Relaxed point defects in MgIn2Te4 (R-3m)

Each is one defect in a periodic cell, named by the atoms that it adds and removes. Nearby atoms may have rearranged, and its site needn't be the most stable one. Unless it was free, the lattice is the bulk crystal's, which may come from another functional.

Mg in place of one Te atom (In14Mg8Te27, charge -2), loosely relaxed in r2SCAN+rVV10:
49
Lattice="-10.953 3.7942 0 -2.1906 11.3827 0 0 -5.059 -14.3851" pbc="T T T"
Mg -2.177 -1.341 -14.295
Mg -4.348 2.583 -14.279
Mg -6.545 6.339 -14.344
Mg -11 6.377 -14.283
Mg -2.196 6.319 -14.21
Te -4.397 0.004 -12.986
Te -6.604 3.808 -12.968
Te -8.765 7.608 -12.964
Te -8.736 0.027 -12.899
Te -10.949 3.806 -12.942
Te -2.197 3.815 -12.757
Te -4.404 7.596 -12.807
In -4.419 0.025 -10.263
In -10.901 3.773 -10.2
In -6.581 3.867 -10.221
In -8.807 7.598 -10.222
In -9.097 -0.22 -10.097
In -4.069 7.523 -9.975
In -2.206 4.146 -9.918
Te -8.706 2.517 -8.976
Te -4.479 2.496 -8.955
Te -6.632 6.379 -8.972
Te -8.708 10.096 -8.958
Te -2.229 -1.118 -8.944
Te -10.943 6.275 -8.941
Mg -2.241 6.363 -8.229
Te -4.381 -0.018 -5.564
Te -10.967 3.81 -5.578
Te -6.586 3.758 -5.573
Te -8.741 7.578 -5.596
Te -4.317 7.558 -5.584
Te -11.015 11.334 -5.587
Te -2.202 3.848 -5.543
In -8.806 2.532 -4.22
In -4.413 2.5 -4.201
In -10.923 6.336 -4.212
In -6.582 6.281 -4.231
In -8.75 10.074 -4.211
In -4.369 10.129 -4.194
In -2.197 6.327 -4.085
Te -8.799 2.517 -1.515
Te -4.393 2.526 -1.494
Te -10.969 6.287 -1.511
Te -6.552 6.346 -1.525
Te -8.798 10.118 -1.508
Te -4.364 10.112 -1.482
Te -2.193 6.307 -1.401
Mg -6.624 3.823 -0.002
Mg -8.792 7.557 -0.003

Mg in place of one Te atom (In14Mg8Te27, charge -4), loosely relaxed in r2SCAN+rVV10:
49
Lattice="-10.953 3.7942 0 -2.1906 11.3827 0 0 -5.059 -14.3851" pbc="T T T"
Mg -11.101 6.3 -14.372
Mg -6.696 -1.295 -14.342
Mg -8.833 2.417 -14.315
Mg -2.251 6.256 -14.249
Te -4.418 -0.017 -12.997
Te -11.024 3.764 -12.949
Te -6.686 3.786 -12.861
Te -8.844 7.547 -12.95
Te -4.491 7.553 -12.938
Te -8.822 -0.044 -12.761
Te -2.302 3.706 -12.839
In -4.343 0.018 -10.264
In -10.909 3.816 -10.194
In -3.889 7.426 -10.164
In -8.795 7.61 -10.205
In -6.571 3.893 -10.127
In -2.29 4.176 -10.035
In -9.074 -0.142 -9.937
Te -2.181 -1.183 -8.968
Te -6.544 6.461 -9.006
Te -8.668 10.127 -8.952
Te -4.451 2.486 -8.91
Te -8.72 2.58 -8.887
Te -10.976 6.318 -8.943
Mg -2.135 6.293 -8.204
Te -3.831 7.365 -6.25
Te -2.058 3.78 -5.563
Te -8.776 7.664 -5.582
Te -4.312 0.02 -5.544
Te -10.773 11.513 -5.509
Te -10.998 3.691 -5.445
Te -6.472 4.133 -5.387
In -4.365 2.614 -4.255
In -2.055 6.365 -4.303
In -4.547 9.666 -4.258
In -8.642 2.712 -4.207
In -10.835 6.253 -4.22
In -8.678 10.143 -4.207
In -6.256 7.024 -4.11
Te -2.329 6.289 -1.586
Te -4.467 2.459 -1.528
Te -11.013 6.242 -1.5
Te -6.734 6.246 -1.461
Te -8.856 10.04 -1.488
Te -4.407 10.105 -1.519
Te -11.034 13.871 -1.489
Mg -2.264 3.695 -0.05
Mg -4.558 7.604 -0.015
Mg -6.637 11.314 -0.027

Mg in place of one Te atom (In14Mg8Te27, charge -1, atomic moments summing to 0.6 μB), loosely relaxed in r2SCAN+rVV10:
49
Lattice="-10.953 3.7942 0 -2.1906 11.3827 0 0 -5.059 -14.3851" pbc="T T T"
Mg -6.611 -1.217 -14.37
Mg -2.154 -1.308 -14.338
Mg -4.354 2.595 -14.287
Mg -10.976 6.379 -14.287
Mg -13.11 10.092 -14.291
Te -4.375 -0.002 -12.951
Te -8.742 7.611 -12.952
Te -10.941 3.819 -12.911
Te -6.606 3.8 -12.944
Te -4.383 7.571 -12.885
Te -8.767 0.027 -12.849
Te -2.207 3.827 -12.732
In -4.436 -0.065 -10.229
In -10.947 3.838 -10.172
In -6.568 3.833 -10.202
In -8.817 7.611 -10.212
In -4.089 7.462 -10.125
In -9.182 -0.054 -10.046
In -2.371 4.128 -9.921
Te -6.568 6.388 -8.959
Te -2.194 -1.263 -8.931
Te -4.489 2.417 -8.888
Te -8.737 2.621 -8.899
Te -11.006 6.367 -8.912
Te -8.828 10.123 -8.943
Mg -2.222 6.34 -8.099
Te -4.368 -0.015 -5.586
Te -6.569 3.749 -5.585
Te -10.95 3.821 -5.607
Te -4.288 7.534 -5.598
Te -8.716 7.575 -5.615
Te -11.013 11.332 -5.59
Te -2.192 3.869 -5.549
In -8.798 2.535 -4.236
In -4.395 2.5 -4.209
In -10.907 6.347 -4.237
In -6.57 6.261 -4.236
In -8.731 10.073 -4.23
In -4.351 10.135 -4.239
In -2.18 6.329 -4.071
Te -8.758 2.516 -1.515
Te -4.381 2.528 -1.493
Te -10.954 6.284 -1.525
Te -6.528 6.347 -1.516
Te -8.802 10.102 -1.516
Te -4.349 10.108 -1.521
Te -2.189 6.326 -1.38
Mg -8.787 7.542 -0.005
Mg -6.566 11.36 -0.033

In in place of one Te atom (In15Mg7Te27, charge +1), relaxed in r2SCAN+rVV10:
49
Lattice="-10.953 3.7942 0 -2.1906 11.3827 0 0 -5.059 -14.3851" pbc="T T T"
Mg -2.204 -1.433 -14.185
Mg -10.773 6.367 -13.952
Mg -4.578 2.6 -13.943
Te -8.768 -0.017 -12.988
Te -4.377 -0.004 -12.957
Te -10.98 3.753 -12.955
Te -6.777 3.864 -12.851
Te -4.385 7.447 -12.895
Te -8.616 7.693 -12.861
Te -2.187 3.783 -12.808
In -8.746 0.005 -10.258
In -4.368 0.022 -10.219
In -10.96 3.796 -10.217
In -4.392 7.572 -10.169
In -6.597 3.82 -10.128
In -2.183 3.872 -10.079
In -8.76 7.61 -10.139
Te -2.206 -1.258 -8.902
Te -8.79 2.511 -8.886
Te -4.401 2.535 -8.87
Te -10.944 6.311 -8.856
Te -8.758 10.153 -8.888
Te -6.585 6.333 -8.824
Te -2.168 6.415 -8.825
Te -4.456 7.664 -5.742
Te -10.84 11.474 -5.738
Te -2.187 3.899 -5.556
Te -4.373 0.059 -5.516
Te -10.952 3.855 -5.549
Te -6.536 3.865 -5.516
Te -8.769 7.64 -5.509
In -8.743 2.534 -4.324
In -2.175 6.535 -4.281
In -4.382 10.093 -4.321
In -4.332 2.599 -4.229
In -10.996 6.391 -4.241
In -6.527 6.414 -4.244
In -8.801 10.196 -4.241
Te -4.241 9.859 -1.571
Te -11.077 13.736 -1.578
Te -4.333 2.51 -1.492
Te -11.023 6.338 -1.511
Te -6.44 6.312 -1.508
In -2.133 7.342 -1.542
Te -8.859 10.111 -1.498
Mg -6.602 3.776 -0.086
Mg -8.763 7.526 -0.135
Mg -6.582 11.329 -0.071
Mg -2.191 11.363 -0.032

In in place of one Te atom (In15Mg7Te27, charge +3), relaxed in r2SCAN+rVV10:
49
Lattice="-10.953 3.7942 0 -2.1906 11.3827 0 0 -5.059 -14.3851" pbc="T T T"
Mg -6.471 -1.199 -14.29
Mg -6.692 6.352 -14.272
Mg -2.228 -1.497 -14.135
Mg -4.763 2.631 -13.987
Mg -10.608 6.324 -13.963
Te -2.184 3.729 -13.13
Te -8.736 -0.027 -12.987
Te -10.983 3.715 -12.97
Te -4.304 0.071 -12.909
Te -4.387 7.384 -12.872
Te -6.853 3.91 -12.787
Te -8.642 7.779 -12.732
In -8.733 -0.051 -10.259
In -2.182 3.684 -10.307
In -4.371 -0.058 -10.169
In -10.948 3.719 -10.233
In -6.603 3.777 -10.068
In -4.383 7.498 -10.144
In -8.749 7.57 -10.011
Te -2.144 6.195 -8.978
Te -2.178 -1.33 -8.896
Te -8.807 2.44 -8.876
Te -4.348 2.498 -8.91
Te -11.002 6.246 -8.908
Te -6.557 6.29 -8.754
Te -8.77 10.138 -8.827
Te -4.426 0.099 -5.562
Te -10.95 3.883 -5.62
Te -4.363 7.609 -5.634
Te -10.931 11.4 -5.614
Te -6.501 3.863 -5.55
Te -8.757 7.651 -5.518
Te -2.202 3.901 -5.44
In -8.731 2.583 -4.411
In -4.413 10.164 -4.426
In -4.381 2.574 -4.152
In -10.945 6.365 -4.225
In -6.549 6.4 -4.244
In -2.181 6.426 -4.206
In -8.775 10.183 -4.204
In -2.178 8.086 -1.908
Te -4.306 10.013 -1.646
Te -11.013 13.819 -1.633
Te -6.471 6.287 -1.51
Te -11.025 6.387 -1.508
Te -8.794 10.097 -1.465
Te -4.371 2.493 -1.428
Mg -10.93 3.889 -0.064
Mg -8.761 7.507 -0.113

In in place of one Te atom (In15Mg7Te27, charge -1), relaxed in r2SCAN+rVV10:
49
Lattice="-10.953 3.7942 0 -2.1906 11.3827 0 0 -5.059 -14.3851" pbc="T T T"
Mg -2.185 -1.311 -14.375
Mg -4.356 2.562 -14.372
Mg -10.972 6.332 -14.373
Mg -6.557 6.345 -14.373
Mg -2.185 6.315 -14.232
Te -4.385 0.011 -12.962
Te -8.698 0.039 -12.885
Te -10.945 3.781 -12.932
Te -6.571 3.822 -12.931
Te -8.785 7.607 -12.94
Te -2.182 3.726 -12.85
Te -4.437 7.626 -12.847
In -4.398 0.019 -10.254
In -10.881 3.705 -10.216
In -6.538 3.886 -10.212
In -8.871 7.583 -10.222
In -8.676 0.007 -10.098
In -2.215 3.679 -10.052
In -4.477 7.711 -10.049
In -2.229 6.325 -9.417
Te -2.216 -1.095 -8.855
Te -8.665 2.571 -8.866
Te -10.937 6.192 -8.865
Te -6.703 6.373 -8.874
Te -8.66 10.063 -8.869
Te -4.499 2.464 -8.849
Te -4.352 7.605 -5.552
Te -10.958 11.38 -5.552
Te -4.369 -0.002 -5.516
Te -10.942 3.797 -5.537
Te -6.573 3.8 -5.536
Te -2.187 3.804 -5.545
Te -8.767 7.596 -5.533
In -8.768 2.529 -4.189
In -4.389 2.534 -4.201
In -10.951 6.323 -4.184
In -6.561 6.334 -4.216
In -2.188 6.32 -4.184
In -8.764 10.118 -4.189
In -4.361 10.128 -4.173
Te -8.785 2.528 -1.477
Te -4.401 2.531 -1.494
Te -10.949 6.28 -1.473
Te -6.551 6.344 -1.504
Te -2.191 6.3 -1.477
Te -8.764 10.111 -1.479
Te -4.36 10.136 -1.459
Mg -6.603 3.821 -0.016
Mg -8.762 7.563 -0.004

In in place of one Te atom (In15Mg7Te27, charge -3), loosely relaxed in r2SCAN+rVV10:
49
Lattice="-10.953 3.7942 0 -2.1906 11.3827 0 0 -5.059 -14.3851" pbc="T T T"
Mg -6.602 -1.275 -14.352
Mg -4.393 2.548 -14.357
Mg -2.175 -1.313 -14.35
Mg -8.797 2.502 -14.341
Mg -10.988 6.349 -14.338
Mg -6.558 6.317 -14.336
Mg -2.213 6.302 -14.266
Te -8.761 0.007 -12.904
Te -4.386 0 -12.95
Te -10.963 3.803 -12.907
Te -6.603 3.793 -12.909
Te -2.222 3.757 -12.89
Te -8.78 7.59 -12.91
Te -4.415 7.596 -12.877
In -4.39 0.027 -10.212
In -6.592 3.84 -10.157
In -8.812 7.595 -10.154
In -9.16 -0.265 -10.111
In -10.928 3.776 -10.149
In -2.227 4.282 -10.097
In -3.963 7.397 -10.077
Te -8.732 2.466 -8.954
Te -4.404 2.542 -8.956
Te -6.577 6.391 -8.965
Te -2.224 -1.228 -8.941
Te -11.015 6.309 -8.946
Te -8.755 10.137 -8.947
In -2.176 6.342 -8.087
Te -4.388 0.008 -5.572
Te -10.949 3.807 -5.557
Te -6.582 3.826 -5.552
Te -2.197 3.824 -5.596
Te -4.364 7.587 -5.58
Te -8.766 7.622 -5.537
Te -10.93 11.4 -5.539
In -4.381 2.545 -4.211
In -8.756 2.55 -4.197
In -10.967 6.339 -4.212
In -2.182 6.331 -4.199
In -6.574 6.357 -4.195
In -8.749 10.143 -4.172
In -4.393 10.121 -4.223
Te -8.785 2.528 -1.492
Te -4.379 2.505 -1.485
Te -10.957 6.283 -1.501
Te -6.602 6.31 -1.48
Te -2.203 6.297 -1.489
Te -8.774 10.106 -1.46
Te -4.385 10.108 -1.51

In in place of one Te atom (In15Mg7Te27, charge +2, atomic moments summing to 0.6 μB), relaxed in r2SCAN+rVV10:
49
Lattice="-10.953 3.7942 0 -2.1906 11.3827 0 0 -5.059 -14.3851" pbc="T T T"
Mg -6.548 -1.258 -14.381
Mg -6.646 6.311 -14.345
Mg -2.225 -1.489 -14.157
Mg -4.667 2.604 -13.979
Mg -10.718 6.305 -13.972
Te -8.76 -0.036 -12.985
Te -10.986 3.702 -12.959
Te -2.192 3.737 -12.951
Te -4.359 0.011 -12.94
Te -4.388 7.392 -12.881
Te -6.814 3.873 -12.821
Te -8.656 7.712 -12.805
In -8.74 -0.027 -10.255
In -4.367 -0.015 -10.2
In -10.958 3.763 -10.222
In -2.182 3.789 -10.178
In -4.386 7.533 -10.154
In -6.595 3.792 -10.101
In -8.75 7.585 -10.082
Te -2.195 -1.294 -8.901
Te -8.798 2.477 -8.886
Te -4.376 2.511 -8.881
Te -10.969 6.279 -8.875
Te -2.157 6.315 -8.88
Te -8.758 10.141 -8.864
Te -6.57 6.308 -8.792
Te -4.418 7.652 -5.697
Te -10.874 11.459 -5.679
Te -10.952 3.887 -5.588
Te -4.392 0.092 -5.535
Te -6.515 3.882 -5.537
Te -2.191 3.923 -5.496
Te -8.762 7.665 -5.511
In -8.739 2.585 -4.37
In -4.388 10.143 -4.369
In -2.177 6.509 -4.284
In -4.356 2.604 -4.191
In -10.968 6.397 -4.229
In -6.54 6.421 -4.24
In -8.781 10.208 -4.215
In -2.124 7.752 -1.717
Te -4.249 9.912 -1.609
Te -11.038 13.79 -1.614
Te -4.352 2.497 -1.462
Te -6.456 6.298 -1.505
Te -11.022 6.354 -1.506
Te -8.827 10.103 -1.475
Mg -10.939 3.809 -0.059
Mg -8.76 7.505 -0.121

In in place of one Te atom (In15Mg7Te27, charge -2, atomic moments summing to 0.6 μB), loosely relaxed in r2SCAN+rVV10:
49
Lattice="-10.953 3.7942 0 -2.1906 11.3827 0 0 -5.059 -14.3851" pbc="T T T"
Mg -2.173 -1.288 -14.363
Mg -4.407 2.551 -14.369
Mg -10.962 6.345 -14.35
Mg -6.565 6.299 -14.362
Mg -6.6 -1.268 -14.346
Mg -8.786 2.507 -14.335
Mg -2.198 6.32 -14.324
Te -8.767 0.018 -12.898
Te -4.379 -0.006 -12.94
Te -10.969 3.818 -12.898
Te -6.598 3.787 -12.897
Te -2.228 3.784 -12.906
Te -8.769 7.588 -12.91
Te -4.415 7.586 -12.917
In -4.351 -0.074 -10.21
In -6.598 3.782 -10.154
In -10.978 3.855 -10.15
In -2.42 4.256 -10.164
In -4.003 7.222 -10.183
In -8.805 7.615 -10.166
In -9.178 -0.154 -10.11
Te -2.155 -1.4 -8.973
Te -11.098 6.444 -8.963
Te -6.57 6.352 -8.953
Te -4.4 2.465 -8.931
Te -8.791 2.561 -8.905
Te -8.789 10.162 -8.948
In -2.121 6.314 -8.015
Te -4.372 0.018 -5.575
Te -10.943 3.827 -5.557
Te -4.344 7.588 -5.568
Te -6.562 3.824 -5.548
Te -2.189 3.832 -5.544
Te -8.747 7.617 -5.547
Te -10.915 11.411 -5.5
In -4.383 2.539 -4.191
In -8.752 2.579 -4.194
In -10.942 6.349 -4.201
In -2.17 6.349 -4.162
In -6.561 6.35 -4.192
In -8.719 10.13 -4.177
In -4.381 10.135 -4.229
Te -8.769 2.531 -1.487
Te -4.377 2.51 -1.472
Te -10.944 6.312 -1.492
Te -6.59 6.31 -1.476
Te -2.196 6.317 -1.459
Te -8.765 10.101 -1.464
Te -4.376 10.112 -1.519

In in place of one Mg atom (In33Mg15Te64, charge +1), relaxed in r2SCAN+rVV10:
112
Lattice="-17.5249 0 0 -8.7624 -15.177 0 -8.7624 5.059 14.3851" pbc="T T T"
Mg -17.523 -15.173 0
Mg -13.193 -15.174 0.004
In -8.757 -15.164 -0.001
Mg -19.711 -11.371 -0.001
Mg -15.348 -11.373 0.001
Mg -10.99 -11.336 0.007
Mg -17.525 -7.587 0
Mg -13.146 -7.582 0.001
Mg -8.764 -7.58 0.001
Mg -4.38 -7.58 0
Mg -10.943 -3.795 0
Mg -6.578 -3.796 0.001
Mg -2.21 -3.822 0
Te -24.058 -13.884 1.48
Te -19.708 -13.895 1.476
Te -15.34 -13.896 1.48
Te -10.986 -13.888 1.482
Te -21.898 -10.11 1.477
Te -17.53 -10.108 1.473
Te -13.164 -10.111 1.482
Te -8.769 -10.122 1.464
Te -19.709 -6.323 1.479
Te -15.343 -6.324 1.479
Te -10.958 -6.322 1.468
Te -6.571 -6.323 1.468
Te -17.52 -2.559 1.478
Te -13.143 -2.519 1.461
Te -8.761 -2.52 1.469
Te -4.379 -2.523 1.465
In -26.288 -10.1 4.175
In -21.898 -10.103 4.187
In -17.526 -10.109 4.181
In -13.154 -10.104 4.193
In -24.097 -6.316 4.177
In -19.716 -6.323 4.189
In -15.335 -6.323 4.189
In -10.955 -6.316 4.177
In -21.914 -2.524 4.177
In -17.524 -2.523 4.214
In -13.134 -2.524 4.173
In -8.763 -2.521 4.178
In -19.721 1.277 4.217
In -15.329 1.278 4.215
In -10.944 1.278 4.187
In -6.582 1.277 4.191
Te -28.476 -11.367 5.511
Te -24.098 -11.366 5.509
Te -19.714 -11.375 5.518
Te -15.339 -11.375 5.52
Te -26.289 -7.58 5.508
Te -21.91 -7.579 5.518
Te -17.525 -7.584 5.519
Te -13.142 -7.578 5.52
Te -24.098 -3.789 5.509
Te -19.721 -3.786 5.51
Te -15.326 -3.785 5.509
Te -10.953 -3.788 5.508
Te -21.912 0.002 5.512
Te -17.524 0.01 5.513
Te -13.137 0.003 5.509
Te -8.764 0.003 5.519
Te -26.285 -10.115 8.867
Te -21.91 -10.11 8.877
Te -17.525 -10.117 8.872
Te -13.137 -10.111 8.874
Te -24.097 -6.322 8.878
Te -19.725 -6.323 8.877
Te -15.326 -6.322 8.875
Te -10.951 -6.322 8.876
Te -21.909 -2.531 8.867
Te -17.526 -2.527 8.866
Te -13.141 -2.531 8.866
Te -8.761 -2.528 8.877
Te -19.711 1.263 8.867
Te -15.334 1.264 8.868
Te -10.948 1.259 8.875
Te -6.572 1.259 8.872
In -28.468 -11.388 10.196
In -24.103 -11.388 10.198
In -19.719 -11.386 10.171
In -15.328 -11.386 10.168
In -26.287 -7.591 10.208
In -21.916 -7.584 10.214
In -17.525 -7.585 10.17
In -13.134 -7.585 10.208
In -24.096 -3.794 10.209
In -19.717 -3.786 10.197
In -15.334 -3.786 10.196
In -10.953 -3.794 10.207
In -21.897 -0.005 10.195
In -17.523 -0.002 10.204
In -13.149 -0.006 10.197
In -8.759 -0.008 10.21
Te -30.673 -7.584 12.92
Te -26.291 -7.59 12.917
Te -21.909 -7.587 12.925
Te -17.529 -7.538 12.906
Te -28.479 -3.785 12.917
Te -24.092 -3.786 12.918
Te -19.712 -3.781 12.907
Te -15.339 -3.779 12.906
Te -26.282 0.013 12.922
Te -21.892 0.006 12.906
Te -17.522 0 12.913
Te -13.15 0.009 12.907
Te -24.061 3.781 12.903
Te -19.706 3.787 12.906
Te -15.338 3.786 12.908
Te -10.983 3.784 12.906
Mg -30.615 -10.111 14.382
Mg -15.313 -6.278 14.383
Mg -24.068 1.232 14.383

Mg in place of one In atom (In31Mg17Te64, charge -1), relaxed in r2SCAN+rVV10:
112
Lattice="-17.5249 0 0 -8.7624 -15.177 0 -8.7624 5.059 14.3851" pbc="T T T"
Te -8.761 -10.07 1.44
Te -13.106 -2.552 1.442
Te -4.419 -2.552 1.441
Te -24.094 -13.908 1.468
Te -19.712 -13.91 1.466
Te -15.336 -13.91 1.466
Te -10.953 -13.908 1.467
Te -21.903 -10.114 1.465
Te -17.522 -10.116 1.466
Te -13.144 -10.112 1.465
Te -19.716 -6.327 1.467
Te -15.332 -6.326 1.467
Te -10.959 -6.327 1.482
Te -6.564 -6.327 1.482
Te -17.527 -2.53 1.469
Te -8.763 -2.52 1.483
In -26.287 -10.107 4.147
In -21.911 -2.529 4.148
In -13.138 -2.528 4.149
In -21.909 -10.111 4.174
In -17.523 -10.112 4.176
In -13.139 -10.11 4.173
In -24.095 -6.32 4.181
In -19.719 -6.317 4.176
In -15.33 -6.317 4.176
In -10.955 -6.32 4.181
In -17.525 -2.525 4.181
In -8.762 -2.521 4.182
In -19.717 1.271 4.18
In -15.332 1.271 4.18
In -10.953 1.268 4.176
In -6.571 1.268 4.176
Te -28.469 -11.372 5.498
Te -24.103 -11.372 5.498
Te -19.715 -11.377 5.503
Te -15.33 -11.377 5.503
Te -26.286 -7.593 5.509
Te -21.902 -7.588 5.513
Te -17.524 -7.581 5.503
Te -13.147 -7.588 5.513
Te -24.089 -3.787 5.509
Te -19.724 -3.787 5.499
Te -15.324 -3.786 5.499
Te -10.959 -3.787 5.51
Te -21.907 -0.007 5.497
Te -17.524 0.005 5.508
Te -13.141 -0.007 5.498
Te -8.762 0.011 5.513
Te -26.284 -10.133 8.878
Te -21.909 -10.12 8.883
Te -17.52 -10.125 8.874
Te -13.136 -10.123 8.884
Te -24.094 -6.33 8.887
Te -19.718 -6.327 8.883
Te -15.326 -6.328 8.883
Te -10.947 -6.331 8.887
Te -21.898 -2.532 8.877
Te -17.52 -2.534 8.856
Te -13.143 -2.534 8.877
Te -8.759 -2.538 8.885
Te -19.719 1.26 8.857
Te -15.328 1.257 8.855
Te -10.951 1.254 8.884
Te -6.57 1.253 8.884
In -28.469 -11.441 10.193
In -24.097 -11.442 10.193
In -19.716 -11.391 10.195
In -15.325 -11.393 10.196
In -26.282 -7.615 10.203
In -21.896 -7.599 10.207
In -17.521 -7.592 10.194
In -13.146 -7.601 10.206
In -24.077 -3.793 10.202
In -19.67 -3.771 10.19
In -15.37 -3.773 10.19
In -10.963 -3.794 10.203
In -21.86 0.013 10.193
Mg -17.523 -0.004 10.152
In -13.186 0.012 10.192
In -8.761 -0.001 10.206
Te -17.524 0.001 12.832
Te -30.668 -7.589 12.918
Te -26.284 -7.588 12.914
Te -21.9 -7.589 12.918
Te -17.523 -7.593 12.907
Te -28.474 -3.795 12.914
Te -24.093 -3.794 12.914
Te -19.712 -3.8 12.906
Te -15.332 -3.8 12.906
Te -26.287 0.002 12.917
Te -21.913 0.006 12.908
Te -13.136 0.004 12.907
Te -24.098 3.795 12.909
Te -19.721 3.8 12.909
Te -15.325 3.799 12.908
Te -10.946 3.796 12.908
Mg -17.523 -2.445 14.323
Mg -19.644 1.226 14.325
Mg -15.405 1.224 14.324
Mg -17.523 -10.117 14.379
Mg -28.476 -6.324 14.378
Mg -24.093 -6.323 14.378
Mg -19.707 -6.313 14.376
Mg -15.338 -6.314 14.376
Mg -26.285 -2.528 14.378
Mg -21.893 -2.522 14.373
Mg -13.153 -2.522 14.373
Mg -24.089 1.266 14.38
Mg -10.962 1.265 14.377
Mg -17.524 5.047 14.375
Mg -21.901 5.051 14.378
Mg -13.145 5.051 14.379
